Relaxed structures from a DFT study of the reaction Si-H + CH3OH → Si-OCH3 + H2 of one molecule with one Si-H bond in hydrogenated amorphous silicon nitride (SiN:H) with 20% H (modelled as Si44N62H26)

They can include metastable forms, forms that only their symmetry keeps from distorting, and reference structures, such as a clean host or a free molecule. Many lattices were held, and may come from another functional. Learned potentials proposed many of the starting structures, and made any amorphous part.

A cell of the film with the gas or its products, at a minimum along the reaction's path (1 C, 30 H, 62 N, 1 O and 44 Si atoms), relaxed in r2SCAN+rVV10:
138
Lattice="11.0636 -0.2972 -0.3035 -0.2843 11.68 0.162 -0.305 0.1654 11.3436" pbc="T T T"
N 9.284 0.874 0.125
Si 2.867 8.06 0.332
N 4.53 8.712 0.344
N 6.197 4.586 0.577
N 0.961 0.357 0.665
N 1.339 5.204 0.68
N 6.406 0.057 0.756
Si 4.801 0.947 0.863
N 10.324 3.386 0.931
Si 0.903 3.586 0.948
Si 1.66 10.656 0.973
Si 6.691 3.013 1.113
H 9.872 4.277 1.095
Si 10.43 8.075 1.17
H 5.841 5.21 1.306
Si 9.528 1.989 1.427
H 9.073 8.598 1.358
N 3.265 11.472 1.428
H 7.011 9.057 1.635
H 8.928 10.535 1.786
N 2.293 7.417 1.933
N 0.476 9.632 1.946
N 5.435 2.184 2.032
N 10.582 6.597 2.044
N 1.878 2.673 2.083
N 8.116 2.676 2.107
Si 1.098 6.141 2.117
Si 4.876 8.724 2.068
Si 1.134 1.117 2.254
H 7.76 5.286 2.378
N 6.396 9.37 2.402
Si 6.738 11.066 2.426
N 10.635 1.181 2.541
H 4.906 7.309 2.527
N 8.401 11.073 2.473
N 3.648 9.451 3.148
Si 3.204 11.148 3.112
H 3.705 4.241 3.169
N 8.351 5.154 3.203
H 7.775 8.143 3.21
Si 9.765 0.054 3.45
Si 2.356 3.67 3.401
Si 9.453 6.448 3.391
N 1.525 11.501 3.434
N 1.218 5.008 3.471
Si 2.588 8.126 3.533
Si 0.534 10.088 3.59
N 6.693 0.195 3.748
Si 5.758 1.667 3.668
Si 8.422 3.488 3.671
N 8.624 7.9 3.731
N 4.21 0.681 3.828
N 10.231 10.295 4.111
H 3.217 7.105 4.394
N 1.179 8.709 4.396
N 7.158 2.756 4.561
N 9.977 3.414 4.56
N 10.487 6.182 4.731
N 2.316 2.709 4.841
Si 9.076 9.174 4.768
N 9.17 0.736 4.914
Si 0.17 4.962 4.897
Si 3.508 1.48 5.103
Si 7.626 -0.054 5.198
H 4.8 3.428 5.211
H 6.836 9.388 5.152
N 4.963 2.424 5.322
N 7.668 9.934 5.386
Si 0.244 7.869 5.623
Si 9.938 2.096 5.716
N 10.061 8.553 6.022
Si 6.55 2.308 6.122
N 1.211 4.806 6.277
Si 1.804 3.221 6.422
H -0.124 11.503 6.432
N 3.249 0.603 6.539
N 6.797 0.594 6.608
H 2.509 11.373 6.709
N 0.432 2.251 6.843
H 8.984 2.396 6.82
H 1.713 9.96 6.786
N 1.309 7.471 6.857
H 6.716 3.241 7.234
N 3.247 3.177 7.44
H 6.756 5.452 7.444
Si 10.088 9.537 7.44
N -0.297 11.393 7.431
H 8.482 4.955 7.508
Si 1.524 5.941 7.524
H 7.779 9.299 7.532
H 8.039 6.702 7.608
C 7.74 5.68 7.847
Si 1.614 8.872 7.771
Si 3.496 1.506 7.961
N 3.23 5.968 7.98
Si 0.513 1.106 8.151
N 8.532 9.495 8.188
H 4.618 9.782 8.206
Si 6.255 0.071 8.292
N 5.13 1.418 8.612
Si 3.696 4.437 8.571
N 3.08 8.722 8.592
H 9.47 1.02 8.706
N 0.227 9.13 8.752
N 5.328 10.131 8.852
N 2.087 1.309 8.985
N 0.62 5.749 9.016
N 10.422 1.059 9.084
H -0.115 6.455 9.067
Si 3.589 7.175 9.155
N 5.268 4.318 9.286
O 7.627 5.56 9.307
H 3.035 9.417 9.35
N 7.551 0.022 9.467
H 8.272 6.149 9.744
N 5.22 7.206 9.68
Si 8.15 10.142 9.726
Si 5.302 2.659 9.892
N 2.614 4.185 9.871
H 0.102 2.912 10.181
Si 2.34 2.518 10.276
Si 5.449 8.91 10.261
Si 1.662 5.513 10.419
Si 6.052 5.707 10.357
Si -0.039 9.373 10.389
N 9.765 10.305 10.411
N 2.588 6.946 10.555
Si 10.346 0.311 10.663
N 7.092 9.171 10.709
N 3.93 2.108 10.899
N 6.68 2.457 10.865
N 0.797 2.833 10.928
N 10.279 7.745 10.858
Si 7.335 0.859 10.98
H 7.021 6.615 11.147
H -0.402 7.105 11.065
H 7.528 8.318 11.07
N 1.569 9.628 11.098

A cell of the film with the gas or its products, at a minimum along the reaction's path (1 C, 30 H, 62 N, 1 O and 44 Si atoms), relaxed in r2SCAN+rVV10:
138
Lattice="11.0636 -0.2972 -0.3035 -0.2843 11.68 0.162 -0.305 0.1654 11.3436" pbc="T T T"
N 9.346 0.857 0.244
Si 2.931 8.021 0.448
N 4.61 8.644 0.467
N 6.31 4.67 0.669
N 1.031 0.324 0.789
N 1.4 5.164 0.802
N 6.468 0.043 0.894
Si 4.866 0.925 0.997
N 10.395 3.36 1.076
Si 0.966 3.548 1.071
Si 1.736 10.625 1.092
Si 6.765 3.025 1.206
H 9.929 4.253 1.169
H 5.558 5.063 1.241
Si 10.518 8.05 1.306
H 9.167 8.587 1.508
Si 9.59 1.964 1.552
N 3.337 11.44 1.553
H 7.072 9.047 1.726
H 8.988 10.496 1.915
N 5.501 2.208 2.135
N 2.362 7.377 2.056
N 0.568 9.604 2.08
N 1.948 2.639 2.198
N 8.174 2.677 2.207
Si 1.155 6.106 2.235
N 10.645 6.565 2.172
Si 4.949 8.687 2.197
Si 1.2 1.084 2.378
N 6.467 9.341 2.508
H 7.742 5.306 2.569
Si 6.801 11.036 2.56
N 8.465 11.052 2.591
N 10.701 1.152 2.66
H 4.975 7.278 2.679
Si 3.276 11.125 3.236
H 3.768 4.211 3.291
N 8.389 5.146 3.347
N 3.717 9.423 3.272
H 7.83 8.126 3.354
Si 2.417 3.639 3.518
Si 9.512 6.426 3.519
Si 9.829 0.026 3.57
N 1.285 4.977 3.591
Si 2.645 8.105 3.644
N 1.598 11.481 3.571
Si 0.605 10.066 3.723
Si 5.837 1.665 3.779
Si 8.477 3.476 3.786
N 6.756 0.18 3.866
N 4.283 0.68 3.925
N 8.693 7.88 3.852
N 10.297 10.269 4.234
H 3.288 7.09 4.517
N 1.25 8.682 4.526
N 7.211 2.733 4.672
N 10.034 3.387 4.664
N 10.556 6.152 4.849
Si 9.14 9.148 4.899
N 9.221 0.716 5.021
N 2.375 2.674 4.952
Si 0.229 4.931 5.01
Si 3.575 1.453 5.214
Si 7.688 -0.097 5.321
H 6.578 6.217 5.303
H 4.859 3.403 5.364
N 5.026 2.398 5.459
N 7.757 9.916 5.526
H 6.939 9.287 5.58
Si 0.312 7.835 5.749
H 4.865 7.777 5.685
Si 9.981 2.07 5.824
O 5.703 7.934 6.146
N 10.134 8.514 6.143
Si 6.62 2.277 6.247
C 6.387 6.677 6.28
N 1.266 4.763 6.392
Si 1.839 3.168 6.527
H -0.098 11.46 6.549
N 3.291 0.549 6.63
N 6.862 0.553 6.734
H 7.349 6.887 6.755
H 2.58 11.305 6.776
H 9.028 2.379 6.924
H 5.818 5.991 6.92
H 1.816 9.915 6.933
N 0.471 2.206 6.951
N 1.385 7.43 6.976
H 6.803 3.23 7.345
N 3.269 3.098 7.551
Si 1.568 5.898 7.644
Si 10.153 9.484 7.567
N -0.253 11.347 7.552
H 7.851 9.112 7.735
Si 1.702 8.821 7.909
Si 3.528 1.421 8.068
N 3.276 5.902 8.114
Si 0.55 1.061 8.262
N 8.608 9.429 8.334
H 4.848 9.587 8.255
Si 6.325 -0.023 8.41
N 5.162 1.301 8.73
Si 3.694 4.347 8.669
N 3.185 8.637 8.702
H 9.514 0.979 8.829
N 0.313 9.098 8.876
N 5.451 10.006 8.967
N 2.126 1.251 9.103
N 0.681 5.68 9.132
N 10.468 1.029 9.2
H -0.198 6.194 9.166
N 5.275 4.17 9.334
Si 3.66 7.096 9.3
H 3.229 9.386 9.403
N 7.599 -0.05 9.617
N 5.3 7.071 9.869
Si 8.225 10.076 9.865
Si 5.336 2.536 9.987
N 2.671 4.132 10.014
H 7.452 5.574 9.962
H 0.148 2.887 10.298
Si 6.022 5.457 10.314
Si 2.38 2.46 10.397
Si 5.547 8.797 10.404
Si 1.706 5.469 10.541
Si 0.041 9.34 10.51
N 9.839 10.278 10.539
N 2.644 6.894 10.684
Si 10.412 0.285 10.784
H 10.575 6.76 10.828
N 7.19 9.054 10.848
N 3.976 2.051 11.016
N 6.727 2.429 10.965
N 0.838 2.791 11.048
N 10.375 7.737 11.007
Si 7.398 0.825 11.11
H 7.69 8.241 11.209
N 1.652 9.599 11.22

A cell of the film with the gas or its products, at a minimum along the reaction's path (1 C, 30 H, 62 N, 1 O and 44 Si atoms), relaxed in r2SCAN+rVV10:
138
Lattice="11.0636 -0.2972 -0.3035 -0.2843 11.68 0.162 -0.305 0.1654 11.3436" pbc="T T T"
N 9.285 0.897 0.064
Si 2.864 8.045 0.28
N 4.547 8.674 0.286
N 6.179 4.67 0.491
N 0.971 0.355 0.614
N 1.324 5.191 0.62
N 6.405 0.069 0.71
H 9.822 4.211 0.702
Si 4.802 0.953 0.817
Si 0.907 3.574 0.901
Si 1.678 10.655 0.913
Si 6.693 3.048 1.03
N 10.353 3.395 0.983
H 5.393 5.021 1.043
H 7.35 6.536 1.025
Si 10.459 8.085 1.141
H 7.684 7.161 1.264
H 9.125 8.663 1.347
Si 9.527 1.992 1.386
N 3.273 11.47 1.376
H 7.01 9.076 1.557
H 8.927 10.54 1.727
N 2.292 7.402 1.878
N 0.519 9.635 1.902
N 5.433 2.227 1.96
N 1.885 2.667 2.024
N 8.103 2.707 2.028
N 10.574 6.6 2.007
Si 4.885 8.714 2.015
Si 1.079 6.134 2.058
Si 1.14 1.111 2.205
N 6.402 9.374 2.335
Si 6.738 11.068 2.374
N 8.402 11.088 2.408
N 10.639 1.177 2.488
H 4.912 7.307 2.493
H 7.536 5.384 2.609
H 3.71 4.236 3.109
N 3.653 9.448 3.088
Si 3.214 11.148 3.059
H 7.77 8.154 3.172
Si 2.357 3.672 3.342
N 8.299 5.172 3.251
Si 9.768 0.048 3.393
N 1.229 5.01 3.417
Si 9.438 6.443 3.353
N 1.538 11.512 3.4
Si 2.592 8.12 3.474
Si 0.552 10.093 3.546
Si 5.772 1.686 3.603
Si 8.414 3.497 3.615
N 6.692 0.2 3.688
N 8.621 7.902 3.685
N 4.223 0.7 3.753
N 10.234 10.289 4.047
H 3.226 7.102 4.336
N 1.193 8.711 4.35
N 7.152 2.739 4.494
N 9.979 3.407 4.484
N 10.497 6.18 4.675
Si 9.084 9.17 4.719
N 2.314 2.702 4.774
Si 0.17 4.959 4.833
N 9.167 0.73 4.853
Si 3.511 1.479 5.036
Si 7.625 -0.06 5.14
H 6.848 9.37 5.127
H 4.793 3.43 5.191
N 4.961 2.425 5.283
N 7.676 9.935 5.324
Si 9.925 2.097 5.646
Si 0.254 7.864 5.568
N 10.076 8.549 5.966
Si 6.554 2.302 6.07
N 1.205 4.791 6.217
Si 1.781 3.199 6.347
H -0.127 11.494 6.372
N 3.229 0.577 6.455
N 6.8 0.58 6.556
H 2.497 11.343 6.605
H 8.97 2.403 6.746
N 0.413 2.237 6.774
N 1.32 7.459 6.801
H 1.759 9.94 6.759
H 6.743 3.256 7.166
N 3.209 3.13 7.372
Si 10.107 9.523 7.386
N -0.286 11.377 7.372
Si 1.511 5.927 7.464
H 7.806 9.187 7.521
Si 1.639 8.846 7.733
H 7.303 5.931 7.842
Si 3.467 1.456 7.889
N 3.217 5.935 7.933
Si 0.495 1.097 8.085
N 8.555 9.496 8.134
H 4.654 9.703 8.146
Si 6.259 0.015 8.234
H 8.718 4.965 8.334
N 5.101 1.34 8.549
Si 3.634 4.381 8.487
N 3.111 8.67 8.55
H 9.454 1.013 8.646
C 8.086 5.818 8.602
H 8.679 6.741 8.621
N 0.248 9.119 8.703
N 5.363 10.056 8.793
N 2.067 1.284 8.927
N 10.408 1.067 9.017
N 0.618 5.718 8.954
H -0.209 6.311 8.994
Si 3.593 7.121 9.128
N 5.214 4.206 9.152
H 3.081 9.376 9.299
N 7.54 -0.01 9.432
N 5.233 7.094 9.691
Si 8.17 10.124 9.674
Si 5.274 2.571 9.809
N 2.604 4.165 9.829
O 7.539 5.594 9.908
H 0.09 2.928 10.116
Si 2.318 2.494 10.219
Si 5.932 5.48 10.163
Si 5.482 8.832 10.219
Si -0.022 9.373 10.337
Si 1.639 5.5 10.364
N 9.782 10.32 10.354
N 2.581 6.92 10.513
Si 10.355 0.326 10.605
N 7.134 9.088 10.63
H 10.447 6.793 10.651
N 3.913 2.083 10.837
N 6.66 2.455 10.789
N 10.308 7.777 10.839
Si 7.336 0.858 10.93
N 0.775 2.822 10.87
H 7.627 8.246 10.932
N 1.592 9.63 11.039

A cell of the film after the reaction, with the volatile product taken out (1 C, 28 H, 62 N, 1 O and 44 Si atoms), relaxed in r2SCAN+rVV10:
136
Lattice="11.0636 -0.2972 -0.3035 -0.2843 11.68 0.162 -0.305 0.1654 11.3436" pbc="T T T"
N 9.282 0.894 0.07
Si 2.861 8.046 0.283
N 4.542 8.678 0.289
N 6.234 4.698 0.503
N 0.965 0.356 0.617
N 1.325 5.19 0.623
N 6.401 0.069 0.718
H 9.822 4.208 0.698
Si 4.799 0.957 0.821
Si 0.907 3.573 0.903
Si 1.67 10.656 0.918
Si 6.697 3.054 1.033
N 10.352 3.392 0.981
H 5.492 5.095 1.085
Si 10.447 8.08 1.135
H 9.097 8.622 1.337
Si 9.527 1.991 1.389
N 3.269 11.473 1.378
H 7.018 9.058 1.579
H 8.925 10.529 1.737
N 2.29 7.404 1.882
N 0.5 9.635 1.902
N 5.432 2.235 1.961
N 1.882 2.666 2.029
N 8.102 2.701 2.031
N 10.577 6.6 2.002
Si 4.88 8.715 2.018
Si 1.08 6.133 2.059
Si 1.136 1.111 2.208
N 6.397 9.37 2.342
H 7.685 5.33 2.387
Si 6.736 11.066 2.379
N 8.4 11.081 2.414
N 10.636 1.177 2.493
H 4.909 7.305 2.49
H 3.707 4.236 3.112
N 3.649 9.449 3.09
Si 3.211 11.15 3.06
N 8.318 5.174 3.177
H 7.771 8.144 3.17
Si 2.355 3.672 3.346
Si 9.445 6.447 3.346
Si 9.764 0.048 3.399
N 1.226 5.011 3.42
N 1.534 11.507 3.398
Si 2.588 8.12 3.478
Si 0.544 10.09 3.546
Si 5.772 1.692 3.604
Si 8.413 3.507 3.607
N 6.69 0.204 3.691
N 8.623 7.902 3.685
N 4.22 0.703 3.752
N 10.232 10.291 4.056
H 3.223 7.104 4.34
N 1.186 8.71 4.351
N 7.154 2.751 4.495
N 9.969 3.414 4.492
N 10.489 6.18 4.678
Si 9.079 9.17 4.722
N 2.313 2.703 4.779
Si 0.166 4.96 4.835
N 9.164 0.732 4.857
Si 3.512 1.481 5.038
Si 7.623 -0.058 5.144
H 6.842 9.373 5.129
H 4.794 3.431 5.189
N 4.963 2.426 5.281
N 7.671 9.935 5.328
Si 0.248 7.864 5.573
Si 9.92 2.1 5.651
N 10.07 8.548 5.971
Si 6.557 2.308 6.07
N 1.203 4.792 6.219
Si 1.78 3.201 6.352
H -0.137 11.494 6.375
N 3.232 0.58 6.458
N 6.8 0.584 6.561
H 2.501 11.345 6.608
N 0.41 2.239 6.778
H 8.966 2.404 6.752
N 1.316 7.46 6.804
H 1.757 9.942 6.76
H 6.738 3.26 7.169
N 3.212 3.133 7.376
Si 10.101 9.523 7.392
N -0.295 11.379 7.376
Si 1.51 5.928 7.468
H 7.801 9.182 7.531
Si 1.637 8.848 7.734
H 7.279 5.929 7.811
Si 3.469 1.458 7.893
N 3.217 5.937 7.937
Si 0.492 1.097 8.089
N 8.55 9.489 8.145
H 4.662 9.695 8.149
Si 6.259 0.015 8.24
H 8.702 4.967 8.289
Si 3.639 4.385 8.493
H 9.453 1.007 8.65
N 5.102 1.341 8.554
C 8.075 5.825 8.559
H 8.669 6.746 8.558
N 3.111 8.671 8.551
N 0.248 9.124 8.705
N 5.366 10.053 8.798
N 2.066 1.286 8.928
N 10.406 1.062 9.023
N 0.617 5.716 8.956
H -0.215 6.301 8.996
Si 3.592 7.122 9.133
N 5.218 4.212 9.166
H 3.083 9.379 9.297
N 7.536 -0.019 9.444
N 5.231 7.097 9.698
Si 8.164 10.112 9.688
Si 5.274 2.574 9.814
N 2.605 4.167 9.832
O 7.551 5.616 9.876
H 0.086 2.916 10.122
Si 2.319 2.496 10.22
Si 5.95 5.491 10.17
Si 5.477 8.831 10.227
Si -0.023 9.371 10.34
Si 1.639 5.499 10.367
N 9.777 10.314 10.363
N 2.577 6.922 10.516
Si 10.348 0.321 10.611
H 10.45 6.788 10.645
N 7.129 9.072 10.651
N 3.913 2.086 10.841
N 6.66 2.456 10.794
N 10.308 7.772 10.835
Si 7.333 0.857 10.938
N 0.778 2.824 10.872
H 7.619 8.226 10.953
N 1.588 9.631 11.045

A cell of the film after the reaction, with the volatile product taken out (1 C, 28 H, 62 N, 1 O and 44 Si atoms), relaxed in r2SCAN+rVV10:
136
Lattice="11.0636 -0.2972 -0.3035 -0.2843 11.68 0.162 -0.305 0.1654 11.3436" pbc="T T T"
N 9.279 0.889 0.071
Si 2.857 8.047 0.282
N 4.539 8.678 0.288
N 6.227 4.696 0.504
N 0.96 0.357 0.616
N 1.325 5.191 0.624
N 6.4 0.068 0.718
H 9.82 4.203 0.687
Si 4.798 0.956 0.82
Si 0.907 3.573 0.9
Si 1.666 10.657 0.918
Si 6.696 3.054 1.034
N 10.351 3.39 0.975
H 5.475 5.084 1.079
Si 10.444 8.078 1.135
H 9.093 8.62 1.333
Si 9.525 1.99 1.388
N 3.267 11.475 1.376
H 7.015 9.057 1.576
H 8.923 10.525 1.74
N 2.287 7.405 1.882
N 0.494 9.636 1.901
N 5.432 2.234 1.961
N 1.88 2.667 2.03
N 8.102 2.704 2.03
N 10.574 6.598 2.003
Si 4.878 8.715 2.017
Si 1.078 6.134 2.059
Si 1.133 1.112 2.207
N 6.396 9.369 2.341
H 7.657 5.339 2.417
Si 6.735 11.064 2.379
N 8.399 11.079 2.417
N 10.634 1.178 2.493
H 4.906 7.305 2.489
H 3.705 4.237 3.112
N 3.647 9.45 3.089
Si 3.209 11.151 3.058
N 8.308 5.176 3.191
H 7.771 8.148 3.168
Si 2.352 3.673 3.346
Si 9.44 6.446 3.347
Si 9.763 0.049 3.399
N 1.224 5.012 3.42
N 1.531 11.507 3.394
Si 2.586 8.121 3.478
Si 0.541 10.09 3.545
Si 5.77 1.69 3.603
Si 8.412 3.506 3.608
N 6.689 0.202 3.691
N 8.622 7.904 3.683
N 4.217 0.702 3.752
N 10.232 10.292 4.057
H 3.221 7.105 4.339
N 1.184 8.71 4.351
N 7.156 2.748 4.495
N 9.97 3.414 4.491
N 10.487 6.18 4.678
Si 9.079 9.171 4.722
N 2.311 2.704 4.779
Si 0.165 4.961 4.835
N 9.164 0.732 4.858
Si 3.511 1.485 5.037
Si 7.622 -0.058 5.144
H 6.841 9.374 5.125
H 4.804 3.434 5.17
N 4.965 2.429 5.273
N 7.67 9.936 5.329
Si 0.247 7.864 5.572
Si 9.92 2.101 5.651
N 10.069 8.549 5.971
Si 6.557 2.308 6.069
N 1.202 4.793 6.218
Si 1.78 3.203 6.353
H -0.138 11.495 6.378
N 3.233 0.584 6.457
N 6.799 0.585 6.56
H 2.521 11.34 6.604
N 0.41 2.241 6.78
H 8.966 2.405 6.753
N 1.315 7.46 6.804
H 1.754 9.943 6.76
H 6.735 3.262 7.167
N 3.213 3.135 7.375
Si 10.099 9.523 7.393
N -0.298 11.38 7.379
Si 1.51 5.927 7.467
H 7.799 9.181 7.528
Si 1.635 8.848 7.734
H 7.279 6.001 7.833
Si 3.469 1.461 7.892
N 3.217 5.939 7.936
Si 0.493 1.098 8.091
N 8.547 9.488 8.143
H 4.66 9.696 8.149
Si 6.259 0.015 8.239
H 8.663 4.966 8.276
Si 3.644 4.387 8.492
N 5.103 1.342 8.553
C 8.075 5.842 8.572
H 8.706 6.738 8.589
N 3.109 8.673 8.55
H 9.454 1.022 8.655
N 0.246 9.123 8.704
N 5.364 10.054 8.797
N 2.068 1.288 8.928
N 10.408 1.064 9.029
N 0.621 5.709 8.955
H -0.231 6.265 8.994
Si 3.589 7.123 9.133
N 5.225 4.214 9.162
H 3.08 9.38 9.298
N 7.535 -0.02 9.444
N 5.228 7.098 9.698
Si 8.16 10.109 9.686
Si 5.278 2.576 9.812
N 2.619 4.171 9.836
O 7.551 5.625 9.888
H 0.077 2.869 10.131
Si 2.324 2.501 10.219
Si 5.949 5.492 10.172
Si 5.474 8.831 10.227
Si -0.025 9.368 10.339
Si 1.641 5.496 10.367
N 9.773 10.309 10.361
N 2.573 6.924 10.515
Si 10.342 0.312 10.613
H 10.462 6.786 10.649
N 7.126 9.071 10.65
N 3.917 2.086 10.839
N 6.662 2.456 10.795
N 10.306 7.769 10.834
Si 7.33 0.855 10.938
N 0.788 2.833 10.869
H 7.615 8.224 10.951
N 1.585 9.632 11.045

A cell of the film with the gas or its products, at a minimum along the reaction's path (1 C, 30 H, 62 N, 1 O and 44 Si atoms), relaxed in r2SCAN+rVV10:
138
Lattice="11.4759 -0.229 0.0506 -0.2291 11.1888 0.0693 0.0506 0.0698 11.2441" pbc="T T T"
O 6.596 3.445 0.129
N 0.786 4.012 0.097
H 4.965 4.772 0.123
Si 1.174 8.478 0.059
H 2.768 1.772 0.243
N 10.451 1.584 0.291
Si 6.727 8.49 0.316
N 8.184 9.451 0.32
N 1.012 6.832 0.494
N 5.458 9.68 0.519
H 0.08 9.313 0.595
H 8.644 3.968 0.678
N 2.717 9.005 0.684
C 5.468 4.037 0.775
N 9.649 4.156 0.806
H 4.713 3.293 1.058
N 2.476 1.947 1.202
H 6.012 6.632 1.41
Si 1.384 3.268 1.523
H 4.941 1.158 1.685
H 5.823 4.531 1.685
N 6.524 7.473 1.659
Si 10.288 1.234 1.933
Si 8.691 9.74 2.013
Si 1.136 6.306 2.119
N 4.546 0.383 2.226
Si 5.391 10.161 2.233
N 1.876 4.726 2.339
N 10.17 10.678 2.346
Si 9.768 4.9 2.355
Si 2.735 9.021 2.422
Si 2.829 0.794 2.454
H 8.969 1.627 2.482
N 0.101 2.429 2.488
N 8.168 5.594 2.691
N 10.966 6.156 2.692
N 8.966 8.222 2.747
N 1.714 10.454 2.768
H 4.755 6.344 2.894
Si 7.621 7.192 2.902
N 7.097 10.233 2.851
H 2.622 4.687 3.03
N 2.102 7.481 2.958
N 4.392 8.997 3.066
Si 0.045 10.457 3.429
Si 10.217 7.43 3.633
N 2.364 1.857 3.769
Si 5.04 7.494 3.782
N 9.64 4.024 3.935
Si 0.685 2.069 4.025
H 4.617 0.81 4.225
Si 8.438 5.189 4.319
N 11.083 8.751 4.335
N 6.68 7.382 4.398
H 7.215 1.724 4.501
N 0.272 0.484 4.622
Si 2.436 7.268 4.616
Si 7.326 10.644 4.577
N 6.74 0.891 4.843
N 9.395 6.56 4.877
N 9.12 -0.031 4.964
H 9.625 10.462 5.04
H 7.312 4.817 5.148
N 4.062 7.118 5.134
N 4.283 0.813 5.191
N 0.369 3.286 5.233
H 5.325 4.877 5.186
N 1.651 5.904 5.302
N 1.97 8.757 5.337
Si 2.959 1.769 5.361
Si 10.184 3.614 5.504
N 3.185 3.43 5.773
Si 1.676 4.257 5.811
Si 0.362 8.846 5.865
N 6.896 9.584 5.933
H 2.659 9.109 5.996
Si 5.634 1.159 6.129
N 8.819 2.68 6.071
Si 6.997 7.871 6.098
Si 9.115 1.016 6.329
Si 4.725 4.053 6.251
Si 0.48 0.425 6.351
Si 9.813 6.453 6.519
N 1.948 1.212 6.622
N 5.887 2.816 6.607
Si 4.232 6.835 6.814
N 11.342 7.214 6.81
N 10.225 4.775 6.863
Si 1.279 6.495 6.892
N 8.347 7.2 7.044
Si 7.529 3.335 7.089
H 7.412 4.799 7.112
N 0.241 10.024 7.061
N 10.618 0.934 7.161
N 5.69 7.594 7.323
N 7.867 0.648 7.427
N 5.404 0.042 7.487
N 1.337 4.777 7.518
N 4.22 5.197 7.462
N 2.69 7.344 7.48
Si 6.705 10.418 7.458
H 2.156 1.534 7.563
H 8.121 7.199 8.04
Si 11.09 4.336 8.355
Si 2.886 4.833 8.531
H 4.27 2.019 8.678
N 7.873 2.947 8.732
Si 0.125 9.77 8.792
Si 10.69 1.107 8.868
N 7.07 9.506 8.886
Si 4.942 0.751 9.004
Si 7.826 1.287 9.042
Si 5.871 8.181 8.951
H 3.019 3.491 9.112
Si 2.716 7.678 9.142
N 10.79 2.827 9.214
N 0.501 0.246 9.289
N 10.03 8.997 9.368
H 7.606 3.617 9.451
H 9.981 7.984 9.516
N 9.202 0.396 9.601
N 11.147 5.475 9.55
N 4.23 8.431 9.569
N 1.346 8.714 9.566
N 2.521 6.003 9.736
H 2.682 11.136 9.791
Si 8.63 9.876 9.874
N 6.395 1.003 9.959
N 3.647 11.102 10.129
N 6.697 7.414 10.245
H 0.671 0.335 10.295
Si 0.976 5.667 10.557
H 6.407 6.49 10.559
H 6.442 0.275 10.685
H 6.382 2.675 10.932
Si 4.028 9.593 10.882
H 9.844 1.094 10.973
Si 10.745 3.27 10.961

A cell of the film with the gas or its products, at a minimum along the reaction's path (1 C, 30 H, 62 N, 1 O and 44 Si atoms), relaxed in r2SCAN+rVV10:
138
Lattice="11.4759 -0.229 0.0506 -0.2291 11.1888 0.0693 0.0506 0.0698 11.2441" pbc="T T T"
Si 1.246 8.521 0.125
N 0.867 4.062 0.178
H 2.802 1.794 0.317
N 10.538 1.61 0.367
Si 6.798 8.507 0.384
N 8.261 9.456 0.386
N 1.063 6.879 0.571
N 5.538 9.699 0.591
N 2.797 9.026 0.75
H 0.16 9.366 0.661
H 8.746 3.989 0.785
N 9.745 4.183 0.886
N 2.559 1.986 1.286
H 6.088 6.639 1.49
Si 1.47 3.306 1.6
H 5.003 1.18 1.721
N 6.607 7.479 1.722
Si 10.375 1.259 2.01
Si 8.772 9.757 2.075
Si 1.215 6.342 2.189
N 4.628 0.414 2.286
Si 5.473 10.194 2.299
N 1.961 4.766 2.411
Si 9.865 4.925 2.444
N 10.251 10.7 2.416
Si 2.913 0.828 2.529
H 9.05 1.654 2.546
Si 2.817 9.05 2.49
N 0.179 2.464 2.569
N 8.258 5.607 2.766
N 11.051 6.181 2.777
N 9.046 8.24 2.814
N 1.798 10.484 2.837
H 4.83 6.367 2.95
N 7.185 10.258 2.911
Si 7.704 7.205 2.966
N 2.18 7.511 3.029
H 2.709 4.731 3.099
N 4.476 9.027 3.126
Si 0.13 10.483 3.5
Si 10.297 7.457 3.708
N 2.448 1.885 3.849
Si 5.122 7.521 3.833
N 9.735 4.049 4.016
Si 0.773 2.096 4.103
H 4.697 0.847 4.293
Si 8.525 5.211 4.399
N 11.162 8.776 4.405
N 6.761 7.397 4.458
H 7.275 1.746 4.555
Si 7.425 10.675 4.632
N 0.358 0.509 4.694
Si 2.511 7.293 4.687
N 6.817 0.907 4.903
N 9.211 0.032 5.011
N 9.481 6.584 4.956
H 9.721 10.531 5.092
H 7.4 4.841 5.23
H 5.411 4.877 5.229
N 4.142 7.158 5.181
N 4.362 0.833 5.259
N 0.466 3.31 5.319
Si 3.041 1.786 5.444
N 1.741 5.921 5.394
N 2.047 8.788 5.401
Si 10.283 3.638 5.583
N 3.28 3.444 5.859
Si 1.78 4.272 5.908
Si 0.441 8.869 5.934
N 7.044 9.6 5.984
N 8.902 2.721 6.141
H 2.737 9.145 6.055
Si 5.717 1.162 6.198
Si 7.098 7.889 6.154
Si 4.816 4.08 6.318
Si 0.555 0.45 6.426
Si 9.192 1.056 6.392
Si 9.906 6.469 6.599
N 2.028 1.225 6.703
N 5.971 2.829 6.681
N -0.043 7.465 6.84
N 10.349 4.795 6.94
Si 4.324 6.901 6.855
Si 1.373 6.517 6.979
N 8.425 7.192 7.118
N 0.298 10.045 7.126
N 10.691 0.965 7.229
Si 7.606 3.35 7.16
H 7.493 4.815 7.2
N 5.778 7.656 7.371
N 5.498 -0.005 7.514
N 7.942 0.684 7.488
N 4.322 5.276 7.487
N 2.78 7.394 7.538
Si 6.816 10.426 7.508
H 2.251 1.546 7.643
N 1.483 4.778 7.638
H 8.186 7.188 8.109
Si 11.194 4.347 8.439
H 4.321 1.931 8.598
Si 3.04 4.983 8.625
N 7.954 2.958 8.805
Si 0.158 9.768 8.85
Si 10.732 1.119 8.938
N 7.174 9.514 8.938
Si 5.006 0.717 9.022
Si 5.948 8.229 9.003
Si 7.876 1.299 9.118
Si 2.786 7.771 9.194
N 10.862 2.844 9.291
N 0.482 0.212 9.377
N 10.074 8.98 9.422
O 3.521 3.702 9.494
H 7.799 3.673 9.505
H 1.864 1.698 9.616
N 11.222 5.497 9.621
H 10.002 7.967 9.558
N 4.312 8.489 9.619
N 1.409 8.769 9.631
N 9.255 0.417 9.68
H 2.297 2.3 9.676
N 2.574 6.134 9.801
H 5.467 4.309 9.922
Si 8.697 9.888 9.938
H 2.744 11.171 9.898
N 6.446 0.969 9.973
N 3.719 11.12 10.197
N 6.739 7.434 10.308
H 0.622 0.27 10.389
C 4.586 3.89 10.43
Si 1.051 5.722 10.629
H 6.341 6.554 10.631
H 6.486 0.3 10.748
H 4.857 2.913 10.833
H 9.932 1.12 11.047
Si 10.845 3.292 11.031
Si 4.108 9.625 10.953
H 4.264 4.556 11.241
